Relaxed structures from a DFT study of EtOH adsorbed on TiN(111), with a full layer of O in the places of the next N, and H on one O in three

They can include metastable forms and reference structures, such as a clean host or a free molecule. Learned potentials proposed many of the starting structures, and made any amorphous part.

A slab (C2H10N36O25Ti48), relaxed in r2SCAN+rVV10 with the first 48 atoms held:
121
Lattice="10.3475 0 0 -5.1737 8.9612 0 0 0 31" pbc="T T F"
O 1.725 0 5
O 6.898 0 5
O -0.862 1.494 5
O 4.311 1.494 5
O 1.725 2.987 5
O 6.898 2.987 5
O -0.862 4.481 5
O 4.311 4.481 5
O -3.449 5.974 5
O 1.725 5.974 5
O -0.862 7.468 5
O 4.311 7.468 5
Ti 3.449 0 5.95
Ti 8.623 0 5.95
Ti 0.862 1.494 5.95
Ti 6.036 1.494 5.95
Ti -1.725 2.987 5.95
Ti 3.449 2.987 5.95
Ti 0.862 4.481 5.95
Ti 6.036 4.481 5.95
Ti -1.725 5.974 5.95
Ti 3.449 5.974 5.95
Ti -4.311 7.468 5.95
Ti 0.862 7.468 5.95
N 0 0 7.17
N 5.174 0 7.17
N 2.587 1.494 7.17
N 7.761 1.494 7.17
N 0 2.987 7.17
N 5.174 2.987 7.17
N -2.587 4.481 7.17
N 2.587 4.481 7.17
N 0 5.974 7.17
N 5.174 5.974 7.17
N -2.587 7.468 7.17
N 2.587 7.468 7.17
Ti 1.725 0 8.389
Ti 6.898 0 8.389
Ti -0.862 1.494 8.389
Ti 4.311 1.494 8.389
Ti 1.725 2.987 8.389
Ti 6.898 2.987 8.389
Ti -0.862 4.481 8.389
Ti 4.311 4.481 8.389
Ti -3.449 5.974 8.389
Ti 1.725 5.974 8.389
Ti -0.862 7.468 8.389
Ti 4.311 7.468 8.389
N 0.861 1.497 9.616
N 6.035 1.497 9.617
N -1.72 2.989 9.617
N 3.454 2.988 9.617
N 0.86 4.477 9.615
N 6.034 4.478 9.613
N -1.726 5.978 9.615
N 3.446 5.978 9.615
N -4.308 7.469 9.615
N 0.866 7.468 9.617
N -1.726 8.958 9.613
N 3.446 8.958 9.613
Ti 5.171 0 10.839
Ti 10.342 0.001 10.835
Ti 2.586 1.494 10.837
Ti 7.762 1.493 10.842
Ti 2.585 4.48 10.839
Ti 7.759 4.479 10.841
Ti -0.002 5.973 10.84
Ti 5.17 5.976 10.837
Ti 0.004 2.985 10.857
Ti 5.178 2.99 10.856
Ti -2.584 7.469 10.855
Ti 2.589 7.469 10.858
N -0.858 1.502 12.07
N 4.315 1.499 12.071
N 1.712 2.988 12.069
N 6.885 2.986 12.071
N -0.859 4.474 12.075
N 4.317 4.468 12.069
N -3.44 5.976 12.062
N 1.731 5.982 12.068
N -0.877 7.467 12.072
N 4.295 7.469 12.068
N -3.441 8.955 12.061
N 1.732 8.95 12.07
Ti 0.902 1.427 13.243
Ti 0.783 7.467 13.247
Ti 5.975 7.459 13.218
Ti 3.489 0.056 13.271
Ti 8.67 0.068 13.259
Ti 6.08 1.424 13.251
Ti 3.367 2.98 13.251
Ti 8.543 2.989 13.251
Ti 0.905 4.551 13.257
Ti 6.076 4.551 13.256
Ti -1.689 5.92 13.276
Ti 3.492 5.903 13.251
O 2.58 1.483 14.273
O 7.762 1.489 14.273
O 2.587 4.477 14.272
O 7.756 4.477 14.276
O 0.003 5.968 14.272
O 5.175 5.973 14.267
O -5.166 8.955 14.3
O 0.002 8.96 14.268
O 0 2.985 14.385
O 5.172 2.983 14.385
O -2.592 7.469 14.36
O 2.585 7.463 14.387
H 0.002 2.993 15.347
H 5.166 2.969 15.347
H 2.543 7.46 15.348
H -2.849 7.594 15.323
H -4.385 8.598 15.983
H 7.05 5.451 16.547
H 4.97 6.774 16.597
O -3.78 8.098 16.564
C 5.81 7.074 17.231
C 6.712 5.891 17.488
H 6.178 5.126 18.055
H -2.761 6.196 18.066
H 5.421 7.483 18.17

A slab (C2H10N36O25Ti48), relaxed in r2SCAN+rVV10 with the first 48 atoms held:
121
Lattice="10.3475 0 0 -5.1737 8.9612 0 0 0 31" pbc="T T F"
O 1.725 0 5
O 6.898 0 5
O -0.862 1.494 5
O 4.311 1.494 5
O 1.725 2.987 5
O 6.898 2.987 5
O -0.862 4.481 5
O 4.311 4.481 5
O -3.449 5.974 5
O 1.725 5.974 5
O -0.862 7.468 5
O 4.311 7.468 5
Ti 3.449 0 5.95
Ti 8.623 0 5.95
Ti 0.862 1.494 5.95
Ti 6.036 1.494 5.95
Ti -1.725 2.987 5.95
Ti 3.449 2.987 5.95
Ti 0.862 4.481 5.95
Ti 6.036 4.481 5.95
Ti -1.725 5.974 5.95
Ti 3.449 5.974 5.95
Ti -4.311 7.468 5.95
Ti 0.862 7.468 5.95
N 0 0 7.17
N 5.174 0 7.17
N 2.587 1.494 7.17
N 7.761 1.494 7.17
N 0 2.987 7.17
N 5.174 2.987 7.17
N -2.587 4.481 7.17
N 2.587 4.481 7.17
N 0 5.974 7.17
N 5.174 5.974 7.17
N -2.587 7.468 7.17
N 2.587 7.468 7.17
Ti 1.725 0 8.389
Ti 6.898 0 8.389
Ti -0.862 1.494 8.389
Ti 4.311 1.494 8.389
Ti 1.725 2.987 8.389
Ti 6.898 2.987 8.389
Ti -0.862 4.481 8.389
Ti 4.311 4.481 8.389
Ti -3.449 5.974 8.389
Ti 1.725 5.974 8.389
Ti -0.862 7.468 8.389
Ti 4.311 7.468 8.389
N 0.861 1.497 9.615
N 6.035 1.498 9.616
N -1.72 2.987 9.617
N 3.454 2.989 9.616
N 0.86 4.477 9.615
N 6.034 4.478 9.614
N -1.726 5.978 9.615
N 3.446 5.978 9.616
N -4.308 7.469 9.614
N 0.866 7.469 9.617
N -1.726 8.958 9.613
N 3.446 8.957 9.614
Ti 5.172 0.002 10.839
Ti 10.344 0.001 10.836
Ti 2.587 1.497 10.835
Ti 7.762 1.492 10.842
Ti 2.586 4.48 10.839
Ti 7.76 4.479 10.838
Ti -0.001 5.975 10.84
Ti 5.171 5.976 10.837
Ti 0.003 2.986 10.857
Ti 5.177 2.989 10.857
Ti -2.584 7.468 10.855
Ti 2.588 7.47 10.859
N -0.858 1.501 12.069
N 4.317 1.502 12.069
N 1.713 2.989 12.069
N 6.884 2.986 12.07
N -0.858 4.474 12.073
N 4.317 4.468 12.07
N -3.442 5.979 12.065
N 1.731 5.983 12.069
N -0.874 7.464 12.068
N 4.298 7.469 12.071
N -3.445 8.953 12.06
N 1.733 8.95 12.073
Ti 3.487 0.053 13.248
Ti 0.902 1.426 13.24
Ti 8.542 2.988 13.248
Ti 0.782 7.469 13.25
Ti 5.969 7.462 13.241
Ti 8.674 0.068 13.262
Ti 6.079 1.421 13.254
Ti 3.366 2.98 13.252
Ti 0.904 4.553 13.255
Ti 6.077 4.552 13.255
Ti -1.69 5.916 13.272
Ti 3.491 5.903 13.252
O 2.579 1.481 14.28
O 7.762 1.49 14.274
O 2.586 4.476 14.273
O 7.758 4.474 14.271
O 0.001 5.971 14.276
O 5.172 5.971 14.267
O -2.592 7.462 14.347
O -5.156 8.959 14.294
O -0.006 8.96 14.275
O -0.003 2.987 14.383
O 5.173 2.985 14.386
O 2.587 7.463 14.386
H -0.025 3.015 15.345
H 5.187 3.006 15.347
H 2.586 7.451 15.348
H -2.748 7.635 15.326
H 1.368 0.025 16.249
H 3.461 0.832 16.463
H -0.67 7.541 16.587
O -3.201 8.357 16.669
C 3.114 0.104 17.201
C -0.987 8.047 17.501
H -0.116 8.544 17.932
H 2.805 0.634 18.108
H -1.349 7.303 18.212

A slab (C2H10N36O25Ti48), relaxed in r2SCAN+rVV10 with the first 48 atoms held:
121
Lattice="10.3475 0 0 -5.1737 8.9612 0 0 0 31" pbc="T T F"
O 1.725 0 5
O 6.898 0 5
O -0.862 1.494 5
O 4.311 1.494 5
O 1.725 2.987 5
O 6.898 2.987 5
O -0.862 4.481 5
O 4.311 4.481 5
O -3.449 5.974 5
O 1.725 5.974 5
O -0.862 7.468 5
O 4.311 7.468 5
Ti 3.449 0 5.95
Ti 8.623 0 5.95
Ti 0.862 1.494 5.95
Ti 6.036 1.494 5.95
Ti -1.725 2.987 5.95
Ti 3.449 2.987 5.95
Ti 0.862 4.481 5.95
Ti 6.036 4.481 5.95
Ti -1.725 5.974 5.95
Ti 3.449 5.974 5.95
Ti -4.311 7.468 5.95
Ti 0.862 7.468 5.95
N 0 0 7.17
N 5.174 0 7.17
N 2.587 1.494 7.17
N 7.761 1.494 7.17
N 0 2.987 7.17
N 5.174 2.987 7.17
N -2.587 4.481 7.17
N 2.587 4.481 7.17
N 0 5.974 7.17
N 5.174 5.974 7.17
N -2.587 7.468 7.17
N 2.587 7.468 7.17
Ti 1.725 0 8.389
Ti 6.898 0 8.389
Ti -0.862 1.494 8.389
Ti 4.311 1.494 8.389
Ti 1.725 2.987 8.389
Ti 6.898 2.987 8.389
Ti -0.862 4.481 8.389
Ti 4.311 4.481 8.389
Ti -3.449 5.974 8.389
Ti 1.725 5.974 8.389
Ti -0.862 7.468 8.389
Ti 4.311 7.468 8.389
N 0.862 1.497 9.616
N 6.034 1.498 9.615
N -1.72 2.988 9.616
N 3.453 2.989 9.617
N 0.861 4.478 9.614
N 6.033 4.477 9.615
N -1.728 5.978 9.615
N 3.447 5.978 9.615
N -4.308 7.468 9.617
N 0.866 7.469 9.615
N -1.727 8.957 9.613
N 3.448 8.958 9.612
Ti 5.169 0.002 10.835
Ti 10.345 0.001 10.839
Ti 2.589 1.492 10.842
Ti 7.76 1.496 10.836
Ti 2.585 4.48 10.841
Ti 7.759 4.48 10.839
Ti -0.003 5.976 10.837
Ti 5.171 5.974 10.841
Ti 0.004 2.989 10.855
Ti 5.178 2.985 10.857
Ti -2.585 7.469 10.858
Ti 2.589 7.469 10.856
N -0.857 1.501 12.069
N 4.316 1.501 12.07
N 1.711 2.987 12.071
N 6.886 2.988 12.069
N -0.856 4.468 12.07
N 4.315 4.475 12.075
N -3.443 5.982 12.069
N 1.735 5.977 12.064
N -0.878 7.468 12.068
N 4.298 7.465 12.071
N -3.442 8.95 12.071
N 1.73 8.955 12.059
Ti 6.076 1.427 13.242
Ti 3.369 2.987 13.249
Ti 0.801 7.457 13.223
Ti 5.957 7.468 13.25
Ti 3.496 0.067 13.259
Ti 8.661 0.054 13.257
Ti 0.906 1.424 13.252
Ti 8.541 2.98 13.25
Ti 0.903 4.554 13.26
Ti 6.079 4.552 13.256
Ti -1.682 5.903 13.252
Ti 3.483 5.919 13.281
O 10.346 0 14.271
O 2.588 1.489 14.273
O 7.758 1.484 14.273
O 2.584 4.474 14.272
O 7.76 4.476 14.271
O -0.002 5.975 14.266
O 5.176 5.969 14.273
O 0.009 8.953 14.301
O -0.001 2.984 14.385
O 5.173 2.986 14.386
O -2.588 7.462 14.386
O 2.581 7.472 14.36
H 0.003 2.989 15.347
H 5.152 3.008 15.348
H -2.601 7.447 15.348
H 2.351 7.643 15.323
H 0.759 8.553 15.99
H 9.234 0.046 16.585
H 7.109 1.298 16.646
O 1.481 8.235 16.565
C 7.218 0.4 17.26
C 8.679 0.125 17.523
H 9.114 0.934 18.114
H 3.625 8.155 18.08
H 6.67 0.54 18.198

A slab (C2H10N36O25Ti48), relaxed in r2SCAN+rVV10 with the first 48 atoms held:
121
Lattice="10.3475 0 0 -5.1737 8.9612 0 0 0 31" pbc="T T F"
O 1.725 0 5
O 6.898 0 5
O -0.862 1.494 5
O 4.311 1.494 5
O 1.725 2.987 5
O 6.898 2.987 5
O -0.862 4.481 5
O 4.311 4.481 5
O -3.449 5.974 5
O 1.725 5.974 5
O -0.862 7.468 5
O 4.311 7.468 5
Ti 3.449 0 5.95
Ti 8.623 0 5.95
Ti 0.862 1.494 5.95
Ti 6.036 1.494 5.95
Ti -1.725 2.987 5.95
Ti 3.449 2.987 5.95
Ti 0.862 4.481 5.95
Ti 6.036 4.481 5.95
Ti -1.725 5.974 5.95
Ti 3.449 5.974 5.95
Ti -4.311 7.468 5.95
Ti 0.862 7.468 5.95
N 0 0 7.17
N 5.174 0 7.17
N 2.587 1.494 7.17
N 7.761 1.494 7.17
N 0 2.987 7.17
N 5.174 2.987 7.17
N -2.587 4.481 7.17
N 2.587 4.481 7.17
N 0 5.974 7.17
N 5.174 5.974 7.17
N -2.587 7.468 7.17
N 2.587 7.468 7.17
Ti 1.725 0 8.389
Ti 6.898 0 8.389
Ti -0.862 1.494 8.389
Ti 4.311 1.494 8.389
Ti 1.725 2.987 8.389
Ti 6.898 2.987 8.389
Ti -0.862 4.481 8.389
Ti 4.311 4.481 8.389
Ti -3.449 5.974 8.389
Ti 1.725 5.974 8.389
Ti -0.862 7.468 8.389
Ti 4.311 7.468 8.389
N 0.861 1.498 9.615
N 6.035 1.497 9.616
N -1.721 2.988 9.617
N 3.454 2.988 9.616
N 0.859 4.477 9.615
N 6.034 4.478 9.614
N -1.726 5.978 9.615
N 3.446 5.978 9.615
N -4.308 7.469 9.614
N 0.866 7.468 9.617
N -1.726 8.958 9.613
N 3.446 8.957 9.613
Ti 5.171 0.001 10.839
Ti 10.343 0.002 10.835
Ti 2.586 1.496 10.836
Ti 7.763 1.492 10.842
Ti 2.585 4.48 10.839
Ti 7.759 4.48 10.84
Ti -0.002 5.974 10.841
Ti 5.17 5.976 10.836
Ti 0.004 2.985 10.857
Ti 5.178 2.989 10.855
Ti -2.584 7.469 10.856
Ti 2.588 7.469 10.858
N -0.857 1.501 12.07
N 4.317 1.501 12.069
N 1.712 2.988 12.069
N 6.885 2.986 12.071
N -0.859 4.475 12.075
N 4.318 4.468 12.07
N -3.439 5.977 12.064
N 1.731 5.982 12.069
N -0.875 7.465 12.071
N 4.296 7.468 12.068
N 1.732 8.95 12.071
N -3.443 8.955 12.06
Ti 0.902 1.426 13.242
Ti 3.367 2.98 13.25
Ti 8.543 2.987 13.249
Ti 0.783 7.468 13.25
Ti 5.975 7.457 13.223
Ti 3.487 0.054 13.258
Ti 8.67 0.067 13.259
Ti 6.08 1.423 13.252
Ti 0.905 4.551 13.256
Ti 6.077 4.554 13.26
Ti -1.69 5.919 13.28
Ti 3.492 5.903 13.252
O 5.173 -0.001 14.272
O 2.584 1.483 14.274
O 7.762 1.489 14.273
O 2.586 4.476 14.271
O 7.757 4.474 14.272
O 0.002 5.969 14.273
O 5.172 5.975 14.265
O -5.164 8.954 14.302
O -0.001 2.986 14.385
O 5.173 2.984 14.385
O -2.593 7.471 14.359
O 2.586 7.462 14.386
H -0.021 3.008 15.347
H 5.177 2.989 15.347
H 2.575 7.447 15.348
H -2.828 7.638 15.322
H -4.405 8.567 15.996
O -3.689 8.226 16.565
H -1.081 8.886 16.614
H 2.024 1.268 16.656
C 2.088 0.364 17.269
C 3.532 0.022 17.546
H 3.997 0.806 18.147
H -1.571 8.044 18.097
H 1.536 0.525 18.202

A slab (C2H10N36O25Ti48), relaxed in rev-vdW-DF2 with the first 48 atoms held:
121
Lattice="10.362 0 0 -5.181 8.9737 0 0 0 31.0434" pbc="T T F"
O 1.727 0 5.007
O 6.908 0 5.007
O -0.863 1.496 5.007
O 4.317 1.496 5.007
O 1.727 2.991 5.007
O 6.908 2.991 5.007
O -0.863 4.487 5.007
O 4.317 4.487 5.007
O -3.454 5.982 5.007
O 1.727 5.982 5.007
O -0.863 7.479 5.007
O 4.317 7.479 5.007
Ti 3.454 0 5.958
Ti 8.635 0 5.958
Ti 0.863 1.496 5.958
Ti 6.045 1.496 5.958
Ti -1.727 2.991 5.958
Ti 3.454 2.991 5.958
Ti 0.863 4.487 5.958
Ti 6.045 4.487 5.958
Ti -1.727 5.982 5.958
Ti 3.454 5.982 5.958
Ti -4.317 7.479 5.958
Ti 0.863 7.479 5.958
N 0 0 7.18
N 5.181 0 7.18
N 2.591 1.496 7.18
N 7.772 1.496 7.18
N 0 2.991 7.18
N 5.181 2.991 7.18
N -2.591 4.487 7.18
N 2.591 4.487 7.18
N 0 5.982 7.18
N 5.181 5.982 7.18
N -2.591 7.479 7.18
N 2.591 7.479 7.18
Ti 1.727 0 8.401
Ti 6.908 0 8.401
Ti -0.863 1.496 8.401
Ti 4.317 1.496 8.401
Ti 1.727 2.991 8.401
Ti 6.908 2.991 8.401
Ti -0.863 4.487 8.401
Ti 4.317 4.487 8.401
Ti -3.454 5.982 8.401
Ti 1.727 5.982 8.401
Ti -0.863 7.479 8.401
Ti 4.317 7.479 8.401
N 0.862 1.5 9.629
N 6.044 1.5 9.63
N -1.723 2.993 9.63
N 3.459 2.992 9.63
N 0.861 4.483 9.628
N 6.043 4.484 9.627
N -1.728 5.986 9.629
N 3.451 5.987 9.628
N -4.314 7.48 9.628
N 0.867 7.479 9.63
N -1.728 8.971 9.626
N 3.451 8.971 9.627
Ti 10.357 0.002 10.85
Ti 5.179 0.001 10.854
Ti 2.59 1.497 10.852
Ti 7.773 1.495 10.857
Ti 0.003 2.99 10.873
Ti 5.185 2.994 10.871
Ti -2.591 4.486 10.856
Ti 2.59 4.487 10.853
Ti -0.002 5.982 10.854
Ti 5.178 5.984 10.851
Ti -2.588 7.48 10.87
Ti 2.592 7.48 10.873
N -0.859 1.504 12.085
N 4.322 1.502 12.085
N 1.715 2.993 12.083
N 6.895 2.991 12.086
N -0.86 4.481 12.09
N 4.323 4.475 12.084
N -3.444 5.985 12.076
N 1.733 5.991 12.083
N -0.877 7.478 12.085
N 4.301 7.48 12.081
N -3.446 8.968 12.075
N 1.735 8.963 12.085
Ti 5.985 7.471 13.232
Ti 3.493 0.056 13.286
Ti 8.682 0.068 13.276
Ti 0.903 1.429 13.261
Ti 6.088 1.427 13.268
Ti 3.372 2.985 13.268
Ti 8.555 2.994 13.269
Ti 0.905 4.558 13.274
Ti 6.084 4.559 13.274
Ti -1.693 5.931 13.293
Ti 3.496 5.913 13.267
Ti 0.785 7.479 13.264
O 5.182 -0.001 14.294
O 2.585 1.487 14.298
O 7.773 1.492 14.3
O 2.591 4.484 14.297
O 7.766 4.485 14.303
O 0.003 5.978 14.298
O 5.181 5.984 14.293
O -5.172 8.966 14.328
O 0.001 2.99 14.41
O 5.179 2.988 14.409
O -2.596 7.482 14.383
O 2.589 7.474 14.412
H 0.005 2.997 15.383
H 5.172 2.971 15.382
H 2.547 7.468 15.383
H -2.855 7.614 15.359
H -4.415 8.576 16.025
O -3.771 8.101 16.605
H -3.075 5.486 16.721
H 5.094 6.644 16.658
C 5.896 7.042 17.302
C 6.889 5.948 17.637
H 6.4 5.165 18.235
H -2.635 6.353 18.223
H 5.445 7.461 18.219

A slab (C2H10N36O25Ti48), relaxed in vdW-DF2 with the first 48 atoms held:
121
Lattice="10.6041 0 0 -5.3021 9.1834 0 0 0 31.7688" pbc="T T F"
O 1.768 0 5.124
O 7.069 0 5.124
O -0.883 1.531 5.124
O 4.418 1.531 5.124
O 1.768 3.061 5.124
O 7.069 3.061 5.124
O -0.883 4.592 5.124
O 4.418 4.592 5.124
O -3.535 6.122 5.124
O 1.768 6.122 5.124
O -0.883 7.653 5.124
O 4.418 7.653 5.124
Ti 3.534 0 6.098
Ti 8.837 0 6.098
Ti 0.883 1.531 6.098
Ti 6.186 1.531 6.098
Ti -1.768 3.061 6.098
Ti 3.534 3.061 6.098
Ti 0.883 4.592 6.098
Ti 6.186 4.592 6.098
Ti -1.768 6.122 6.098
Ti 3.534 6.122 6.098
Ti -4.418 7.653 6.098
Ti 0.883 7.653 6.098
N 0 0 7.348
N 5.302 0 7.348
N 2.651 1.531 7.348
N 7.953 1.531 7.348
N 0 3.061 7.348
N 5.302 3.061 7.348
N -2.651 4.592 7.348
N 2.651 4.592 7.348
N 0 6.122 7.348
N 5.302 6.122 7.348
N -2.651 7.653 7.348
N 2.651 7.653 7.348
Ti 1.768 0 8.597
Ti 7.069 0 8.597
Ti -0.883 1.531 8.597
Ti 4.418 1.531 8.597
Ti 1.768 3.061 8.597
Ti 7.069 3.061 8.597
Ti -0.883 4.592 8.597
Ti 4.418 4.592 8.597
Ti -3.535 6.122 8.597
Ti 1.768 6.122 8.597
Ti -0.883 7.653 8.597
Ti 4.418 7.653 8.597
N -1.769 9.18 9.85
N 3.531 9.179 9.85
N 0.882 1.535 9.852
N 6.184 1.535 9.853
N -1.763 3.063 9.854
N 3.54 3.062 9.853
N 0.88 4.587 9.852
N 6.184 4.588 9.85
N -1.769 6.127 9.852
N 3.531 6.127 9.851
N -4.414 7.654 9.851
N 0.888 7.654 9.853
Ti 5.299 0.001 11.098
Ti 10.599 0.001 11.094
Ti 2.649 1.53 11.098
Ti 7.954 1.529 11.102
Ti 0.004 3.061 11.132
Ti 5.306 3.065 11.13
Ti -2.652 4.591 11.101
Ti 2.65 4.591 11.097
Ti -0.003 6.121 11.099
Ti 5.298 6.123 11.094
Ti -2.648 7.655 11.13
Ti 2.653 7.656 11.132
N -0.879 1.537 12.367
N 4.422 1.535 12.367
N 1.757 3.062 12.366
N 7.058 3.061 12.368
N -0.88 4.586 12.37
N 4.424 4.581 12.365
N -3.527 6.124 12.358
N 1.772 6.128 12.364
N -0.895 7.653 12.367
N 4.404 7.654 12.363
N -3.528 9.179 12.358
N 1.774 9.174 12.366
Ti 6.113 7.648 13.545
Ti 3.583 0.07 13.601
Ti 8.892 0.08 13.591
Ti 0.929 1.45 13.575
Ti 6.237 1.451 13.58
Ti 3.441 3.055 13.579
Ti 8.745 3.065 13.58
Ti 0.933 4.674 13.586
Ti 6.232 4.675 13.586
Ti 3.585 6.041 13.579
Ti -1.722 6.055 13.603
Ti 0.794 7.654 13.575
O 5.304 -0.001 14.604
O 2.647 1.522 14.607
O 7.955 1.527 14.609
O 2.652 4.59 14.607
O 7.948 4.591 14.613
O 0.003 6.118 14.608
O 5.301 6.122 14.601
O -5.295 9.176 14.632
O 0.001 3.06 14.724
O 5.301 3.058 14.723
O 2.65 7.649 14.725
O -2.653 7.654 14.696
H 5.296 3.044 15.693
H 0.002 3.066 15.694
H 2.615 7.642 15.695
H -2.853 7.733 15.668
H -4.497 8.716 16.54
H 5.19 6.752 17.023
H 7.353 5.526 17.073
O -3.873 8.178 17.066
C 5.979 7.085 17.702
C 6.946 5.943 17.998
H 6.426 5.146 18.535
H -2.831 6.291 18.621
H 5.529 7.468 18.623
